Relaxed surfaces of Zr2HfSnO8 (P2)

Miller indices refer to the conventional cell with roughly a = 4.9 Å, b = 5.7 Å, c = 5.2 Å, beta = 90.7°. A slab's termination, or an adsorbate's site, needn't be the most stable one. Unless it was free, the lattice is the bulk crystal's, which may come from another functional.

A (001) slab (2 Hf, 16 O, 2 Sn and 4 Zr atoms), relaxed in r2SCAN with the first 8 atoms held:
24
Lattice="4.9302 0 0 0 5.718 0 0 0 24.685" pbc="T T F"
Zr 0 0.056 9.789
Sn 2.465 2.874 9.789
O 1.364 1.301 10.712
O 1.16 4.141 10.7
O 3.602 2.482 11.465
O 3.871 5.324 11.506
Zr 2.49 0.8 12.399
Hf 0.025 3.67 12.399
O 3.789 2.338 6.341
O 3.591 5.189 6.336
Zr 2.63 0.948 7.153
Hf 4.736 3.807 7.237
O 1.399 2.649 8.013
O 0.978 5.482 7.959
O 3.517 1.249 8.945
O 3.816 4.099 8.961
O 1.419 2.5 13.198
O 1.068 5.354 13.269
O 3.522 1.154 14.224
O 3.919 3.962 14.226
Sn 2.393 2.77 14.947
Zr 0.263 5.621 15.082
O 1.199 1.429 15.833
O 1.497 4.279 15.846

A (001) slab (2 Hf, 16 O, 2 Sn and 4 Zr atoms), relaxed in r2SCAN with the first 8 atoms held:
24
Lattice="4.9302 0 0 0 5.718 0 0 0 24.685" pbc="T T F"
O 1.497 4.279 6.337
O 1.199 1.429 6.351
Zr 0.263 5.621 7.102
Sn 2.393 2.77 7.237
O 3.522 1.154 7.96
O 3.919 3.962 7.957
O 1.068 5.354 8.915
O 1.419 2.5 8.986
Zr 2.554 0.781 9.757
Hf 4.905 3.655 9.781
O 3.597 2.43 10.704
O 3.875 5.28 10.675
O 1.364 1.221 11.477
O 1.162 4.073 11.492
Sn 2.402 2.757 12.4
Zr 0.098 5.674 12.425
O 3.536 1.135 13.226
O 3.791 3.983 13.213
O 1.37 2.491 14.171
O 1 5.329 14.24
Hf 4.704 3.665 14.933
Zr 2.66 0.81 15.017
O 3.769 2.211 15.855
O 3.61 5.06 15.855

A (001) slab with H2O added as an adsorbate (2 H, 2 Hf, 17 O, 2 Sn and 4 Zr atoms), relaxed in r2SCAN with the first 8 atoms held:
27
Lattice="4.9302 0 0 0 5.718 0 0 0 24.685" pbc="T T F"
O 1.497 4.279 6.337
O 1.199 1.429 6.351
Zr 0.263 5.621 7.102
Sn 2.393 2.77 7.237
O 3.522 1.154 7.96
O 3.919 3.962 7.957
O 1.068 5.354 8.915
O 1.419 2.5 8.986
Zr 2.542 0.789 9.75
Hf 4.92 3.658 9.798
O 3.609 2.42 10.708
O 3.867 5.288 10.668
O 1.362 1.227 11.48
O 1.157 4.079 11.499
Zr 0.019 0.027 12.4
Sn 2.413 2.756 12.404
O 3.804 4.016 13.179
O 3.544 1.2 13.295
O 1.448 2.544 14.208
O 1.008 5.316 14.198
Hf 4.748 3.717 14.861
Zr 2.482 0.772 15.164
O 3.622 5.042 15.816
O 3.992 2.145 15.964
H 4.727 1.628 16.41
O 1.299 1.123 16.793
H 1.631 1.346 17.664

A (001) slab with H2O added as an adsorbate (2 H, 2 Hf, 17 O, 2 Sn and 4 Zr atoms), relaxed in r2SCAN with the first 8 atoms held:
27
Lattice="4.9302 0 0 0 5.718 0 0 0 24.685" pbc="T T F"
O 3.789 2.338 6.342
O 3.591 5.189 6.337
Zr 2.63 0.948 7.154
Hf 4.736 3.807 7.238
O 1.399 2.649 8.014
O 0.978 5.482 7.96
O 3.517 1.249 8.946
O 3.816 4.099 8.963
Zr 0.081 0.087 9.764
Sn 2.419 2.886 9.791
O 1.361 1.347 10.708
O 1.168 4.205 10.69
O 3.596 2.547 11.484
O 3.862 5.397 11.51
Zr 2.524 0.877 12.43
Hf 4.905 3.788 12.396
O 1.403 2.605 13.19
O 1.069 5.451 13.293
O 3.545 1.283 14.222
O 3.921 4.07 14.217
Sn 2.381 2.91 14.909
Zr 0.196 0.082 15.131
O 1.214 1.579 15.836
O 1.606 4.458 15.917
H 2.724 5.081 16.474
O 3.691 5.452 16.787
H 3.962 4.978 17.576

A (001) slab with H2O added as an adsorbate (2 H, 2 Hf, 17 O, 2 Sn and 4 Zr atoms), relaxed in r2SCAN with the first 8 atoms held:
27
Lattice="4.9302 0 0 0 5.718 0 0 0 24.685" pbc="T T F"
O 1.497 4.279 6.337
O 1.199 1.429 6.351
Zr 0.263 5.621 7.102
Sn 2.393 2.77 7.237
O 3.522 1.154 7.96
O 3.919 3.962 7.957
O 1.068 5.354 8.915
O 1.419 2.5 8.986
Zr 2.55 0.782 9.754
Hf 4.914 3.657 9.79
O 3.603 2.424 10.705
O 3.872 5.284 10.675
O 1.359 1.226 11.474
O 1.161 4.078 11.496
Sn 2.409 2.753 12.397
Zr 0.065 5.71 12.419
O 3.801 3.993 13.191
O 3.528 1.16 13.268
O 1.421 2.524 14.186
O 1.009 5.321 14.22
Hf 4.729 3.679 14.883
Zr 2.604 0.798 15.111
O 3.945 2.14 15.913
O 3.611 5.026 15.853
H 0.196 1.469 16.506
O 1.143 1.116 16.779
H 1.418 1.561 17.584

A (001) slab with H2O added as an adsorbate (2 H, 2 Hf, 17 O, 2 Sn and 4 Zr atoms), relaxed in r2SCAN with the first 8 atoms held:
27
Lattice="4.9302 0 0 0 5.718 0 0 0 24.685" pbc="T T F"
O 1.497 4.279 6.337
O 1.199 1.429 6.351
Zr 0.263 5.621 7.102
Sn 2.393 2.77 7.237
O 3.522 1.154 7.96
O 3.919 3.962 7.957
O 1.068 5.354 8.915
O 1.419 2.5 8.986
Zr 2.545 0.785 9.768
Hf 4.908 3.657 9.771
O 3.605 2.435 10.699
O 3.868 5.274 10.673
O 1.373 1.227 11.495
O 1.173 4.081 11.487
Sn 2.438 2.79 12.394
Zr 0.091 5.647 12.421
O 3.529 1.134 13.2
O 3.819 3.991 13.263
O 1.378 2.49 14.16
O 0.938 5.387 14.27
Zr 2.637 0.839 14.947
Hf 4.787 3.658 15.06
O 3.794 2.15 15.848
O 3.376 4.946 15.922
H 2.282 4.29 16.418
O 1.305 3.877 16.698
H 1.055 4.175 17.574

A (001) slab with H2O added as an adsorbate (2 H, 2 Hf, 17 O, 2 Sn and 4 Zr atoms), relaxed in r2SCAN with the first 8 atoms held:
27
Lattice="4.9302 0 0 0 5.718 0 0 0 24.685" pbc="T T F"
O 3.789 2.338 6.342
O 3.591 5.189 6.337
Zr 2.63 0.948 7.154
Hf 4.736 3.807 7.238
O 1.399 2.649 8.014
O 0.978 5.482 7.96
O 3.517 1.249 8.946
O 3.816 4.099 8.963
Zr 0.071 0.08 9.764
Sn 2.421 2.887 9.794
O 1.353 1.347 10.7
O 1.171 4.207 10.696
O 3.592 2.547 11.483
O 3.864 5.388 11.514
Zr 2.49 0.848 12.406
Hf 4.913 3.781 12.405
O 1.407 2.589 13.194
O 1.081 5.42 13.306
O 3.574 1.284 14.168
O 3.938 4.056 14.245
Sn 2.422 2.866 14.894
Zr 0.112 0.118 15.165
O 1.251 1.555 15.819
O 1.627 4.408 15.942
H 2.399 4.91 16.351
O 3.82 5.494 16.768
H 3.974 5.708 17.689

A (001) slab with H2O added as an adsorbate (2 H, 2 Hf, 17 O, 2 Sn and 4 Zr atoms), relaxed in r2SCAN with the first 8 atoms held:
27
Lattice="4.9302 0 0 0 5.718 0 0 0 24.685" pbc="T T F"
O 3.789 2.338 6.342
O 3.591 5.189 6.337
Zr 2.63 0.948 7.154
Hf 4.736 3.807 7.238
O 1.399 2.649 8.014
O 0.978 5.482 7.96
O 3.517 1.249 8.946
O 3.816 4.099 8.963
Zr 0.082 0.094 9.778
Sn 2.423 2.883 9.778
O 1.341 1.381 10.729
O 1.186 4.207 10.68
O 3.605 2.53 11.475
O 3.876 5.389 11.504
Zr 2.564 0.909 12.438
Hf 0.028 3.73 12.367
O 1.066 5.456 13.224
O 1.421 2.605 13.296
O 3.888 4.118 14.123
O 3.465 1.227 14.264
Zr 0.179 5.625 14.973
Sn 2.478 2.889 15.079
O 1.413 4.411 15.813
O 1.003 1.609 15.944
H 0.295 2.191 16.333
O 3.72 2.807 16.671
H 3.238 2.866 17.499

A (001) slab with NH3 added as an adsorbate (3 H, 2 Hf, 1 N, 16 O, 2 Sn and 4 Zr atoms), relaxed in r2SCAN with the first 8 atoms held:
28
Lattice="4.9302 0 0 0 5.718 0 0 0 24.685" pbc="T T F"
O 3.789 2.338 6.342
O 3.591 5.189 6.337
Zr 2.63 0.948 7.154
Hf 4.736 3.807 7.238
O 1.399 2.649 8.014
O 0.978 5.482 7.96
O 3.517 1.249 8.946
O 3.816 4.099 8.963
Zr 0.085 0.082 9.776
Sn 2.411 2.894 9.779
O 1.356 1.365 10.725
O 1.161 4.195 10.7
O 3.592 2.558 11.473
O 3.888 5.416 11.509
Zr 2.566 0.924 12.414
Hf 4.911 3.747 12.427
O 1.126 5.434 13.24
O 1.385 2.592 13.322
O 3.774 4.229 14.1
O 3.588 1.356 14.18
Zr 0.188 0.156 14.905
Sn 2.467 2.906 15.102
O 1.268 1.423 15.855
O 1.068 4.239 15.921
H 0.287 3.701 16.308
N 3.712 3.134 16.778
H 3.957 2.239 17.191
H 3.158 3.609 17.485

A (001) slab with NH3 added as an adsorbate (3 H, 2 Hf, 1 N, 16 O, 2 Sn and 4 Zr atoms), relaxed in r2SCAN with the first 8 atoms held:
28
Lattice="4.9302 0 0 0 5.718 0 0 0 24.685" pbc="T T F"
O 3.789 2.338 6.342
O 3.591 5.189 6.337
Zr 2.63 0.948 7.154
Hf 4.736 3.807 7.238
O 1.399 2.649 8.014
O 0.978 5.482 7.96
O 3.517 1.249 8.946
O 3.816 4.099 8.963
Zr 0.091 0.088 9.773
Sn 2.412 2.889 9.778
O 1.361 1.363 10.723
O 1.16 4.193 10.689
O 3.593 2.568 11.485
O 3.883 5.417 11.515
Zr 2.587 0.942 12.435
Hf 4.917 3.773 12.409
O 1.12 5.45 13.203
O 1.373 2.595 13.285
O 3.857 4.168 14.18
O 3.483 1.293 14.275
Zr 0.274 0.092 14.947
Sn 2.383 2.946 15.057
O 1.077 1.609 15.929
O 1.334 4.439 15.888
H 4.631 2.474 16.624
N 3.67 2.803 16.873
H 3.729 3.694 17.35
H 3.211 2.146 17.494

A (001) slab with NH3 added as an adsorbate (3 H, 2 Hf, 1 N, 16 O, 2 Sn and 4 Zr atoms), relaxed in r2SCAN with the first 8 atoms held:
28
Lattice="4.9302 0 0 0 5.718 0 0 0 24.685" pbc="T T F"
O 3.789 2.338 6.342
O 3.591 5.189 6.337
Zr 2.63 0.948 7.154
Hf 4.736 3.807 7.238
O 1.399 2.649 8.014
O 0.978 5.482 7.96
O 3.517 1.249 8.946
O 3.816 4.099 8.963
Zr 0.086 0.088 9.765
Sn 2.414 2.888 9.789
O 1.369 1.344 10.709
O 1.156 4.197 10.693
O 3.585 2.567 11.489
O 3.866 5.41 11.508
Zr 2.545 0.897 12.435
Hf 4.895 3.802 12.406
O 1.371 2.595 13.202
O 1.091 5.453 13.275
O 3.57 1.339 14.215
O 3.89 4.134 14.226
Sn 2.369 2.942 14.9
Zr 0.249 0.101 15.12
O 1.312 1.555 15.893
O 1.479 4.406 15.898
H 2.833 5.232 16.694
N 3.739 5.64 16.997
H 3.524 0.817 17.42
H 4.144 5.05 17.714

A (001) slab with NH3 added as an adsorbate (3 H, 2 Hf, 1 N, 16 O, 2 Sn and 4 Zr atoms), relaxed in r2SCAN with the first 8 atoms held:
28
Lattice="4.9302 0 0 0 5.718 0 0 0 24.685" pbc="T T F"
O 1.497 4.279 6.337
O 1.199 1.429 6.351
Zr 0.263 5.621 7.102
Sn 2.393 2.77 7.237
O 3.522 1.154 7.96
O 3.919 3.962 7.957
O 1.068 5.354 8.915
O 1.419 2.5 8.986
Zr 2.555 0.781 9.752
Hf 4.909 3.656 9.788
O 3.595 2.429 10.703
O 3.877 5.286 10.678
O 1.365 1.209 11.476
O 1.144 4.055 11.506
Sn 2.399 2.739 12.402
Zr 0.078 5.696 12.428
O 3.751 4.016 13.203
O 3.555 1.177 13.26
O 1.387 2.466 14.188
O 1.028 5.274 14.217
Hf 4.711 3.624 14.863
Zr 2.639 0.755 15.1
O 3.825 2.183 15.902
O 3.712 5.044 15.895
H 0.279 1.323 16.717
N 1.204 0.944 16.984
H 1.022 0.047 17.42
H 1.627 1.548 17.681

A (001) slab (2 Hf, 16 O, 2 Sn and 4 Zr atoms), relaxed in r2SCAN with the first 8 atoms held:
24
Lattice="4.9302 0 0 0 5.718 0 0 0 24.685" pbc="T T F"
O 3.789 2.338 6.342
O 3.591 5.189 6.337
Zr 2.63 0.948 7.154
Hf 4.736 3.807 7.238
O 1.399 2.649 8.014
O 0.978 5.482 7.96
O 3.517 1.249 8.946
O 3.816 4.099 8.963
Zr 0.088 0.09 9.768
Sn 2.413 2.889 9.785
O 1.372 1.347 10.709
O 1.161 4.2 10.693
O 3.603 2.557 11.48
O 3.871 5.407 11.513
Zr 2.566 0.918 12.438
Hf 4.901 3.79 12.404
O 1.406 2.623 13.189
O 1.086 5.475 13.264
O 3.538 1.305 14.243
O 3.899 4.11 14.228
Sn 2.368 2.92 14.939
Zr 0.285 0.045 15.071
O 1.216 1.563 15.84
O 1.482 4.412 15.865
